Relaxed structures: SrMg2Au

In SrMg2Au, every Sr atom was replaced by Ba or Eu. Each began in the structure of SrMg2Au, and the atoms and the lattice relaxed within its symmetry.

SrMg2Au (Cmcm), relaxed in PBEsol (our DFT code):
{"group": "Cmcm", "cell": {"a": 4.373, "b": 11.163, "c": 8.328}, "sites": [["Au", "4c", 0, 0.2295, 0.25], ["Mg", "8f", 0, 0.3404, 0.5576], ["Sr", "4c", 0, 0.0551, 0.75]]}

SrMg2Au (Cmcm), relaxed in vdW-DF3-opt2 (Quantum ESPRESSO):
{"group": "Cmcm", "cell": {"a": 4.381, "b": 11.214, "c": 8.348}, "sites": [["Au", "4c", 0, 0.2293, 0.25], ["Mg", "8f", 0, 0.3425, 0.5569], ["Sr", "4c", 0, 0.0554, 0.75]]}

SrMg2Au (Cmcm), relaxed in PBEsol+U (VASP):
{"group": "Cmcm", "cell": {"a": 4.366, "b": 11.182, "c": 8.325}, "sites": [["Au", "4c", 0, 0.2296, 0.25], ["Mg", "8f", 0, 0.3401, 0.5577], ["Sr", "4c", 0, 0.0548, 0.75]]}

SrMg2Au (Cmcm), relaxed in HSEsol (our DFT code):
{"group": "Cmcm", "cell": {"a": 4.368, "b": 11.24, "c": 8.372}, "sites": [["Au", "4c", 0, 0.2292, 0.25], ["Mg", "8f", 0, 0.3381, 0.5571], ["Sr", "4c", 0, 0.0536, 0.75]]}

SrMg2Au (Cmcm), relaxed in vdW-DF-C09 (SIESTA):
{"group": "Cmcm", "cell": {"a": 4.358, "b": 11.184, "c": 8.285}, "sites": [["Au", "4c", 0, 0.2292, 0.25], ["Mg", "8f", 0, 0.3429, 0.5566], ["Sr", "4c", 0, 0.0552, 0.75]]}

BaMg2Au (Cmcm), relaxed in vdW-DF3-opt2 (Quantum ESPRESSO):
{"group": "Cmcm", "cell": {"a": 4.475, "b": 11.751, "c": 8.423}, "sites": [["Au", "4c", 0, 0.2286, 0.25], ["Ba", "4c", 0, 0.052, 0.75], ["Mg", "8f", 0, 0.3343, 0.5588]]}

BaMg2Au (Cmcm), relaxed in HSE06 (our DFT code):
{"group": "Cmcm", "cell": {"a": 4.565, "b": 11.903, "c": 8.457}, "sites": [["Au", "4c", 0, 0.2292, 0.25], ["Ba", "4c", 0, 0.0487, 0.75], ["Mg", "8f", 0, 0.3285, 0.5602]]}

BaMg2Au (Cmcm), relaxed in vdW-DF-C09 (SIESTA):
{"group": "Cmcm", "cell": {"a": 4.464, "b": 11.569, "c": 8.342}, "sites": [["Au", "4c", 0, 0.2266, 0.25], ["Ba", "4c", 0, 0.0543, 0.75], ["Mg", "8f", 0, 0.337, 0.5579]]}

EuMg2Au (Cmcm), spin-polarized, relaxed in PBEsol+U (VASP):
{"group": "Cmcm", "cell": {"a": 4.367, "b": 10.829, "c": 8.279}, "sites": [["Au", "4c", 0, 0.228, 0.25], ["Eu", "4c", 0, 0.0583, 0.75], ["Mg", "8f", 0, 0.3458, 0.556]]}

EuMg2Au (Cmcm), spin-polarized, relaxed in r2SCAN (our DFT code):
{"group": "Cmcm", "cell": {"a": 4.402, "b": 10.815, "c": 8.292}, "sites": [["Au", "4c", 0, 0.2292, 0.25], ["Eu", "4c", 0, 0.0569, 0.75], ["Mg", "8f", 0, 0.3457, 0.556]]}

EuMg2Au (Cmcm), spin-polarized, relaxed in HSEsol (our DFT code):
{"group": "Cmcm", "cell": {"a": 4.378, "b": 10.879, "c": 8.339}, "sites": [["Au", "4c", 0, 0.2285, 0.25], ["Eu", "4c", 0, 0.0565, 0.75], ["Mg", "8f", 0, 0.3434, 0.5556]]}

EuMg2Au (Cmcm), spin-polarized, relaxed in HSE06 (our DFT code):
{"group": "Cmcm", "cell": {"a": 4.417, "b": 11.072, "c": 8.407}, "sites": [["Au", "4c", 0, 0.2288, 0.25], ["Eu", "4c", 0, 0.0555, 0.75], ["Mg", "8f", 0, 0.342, 0.556]]}
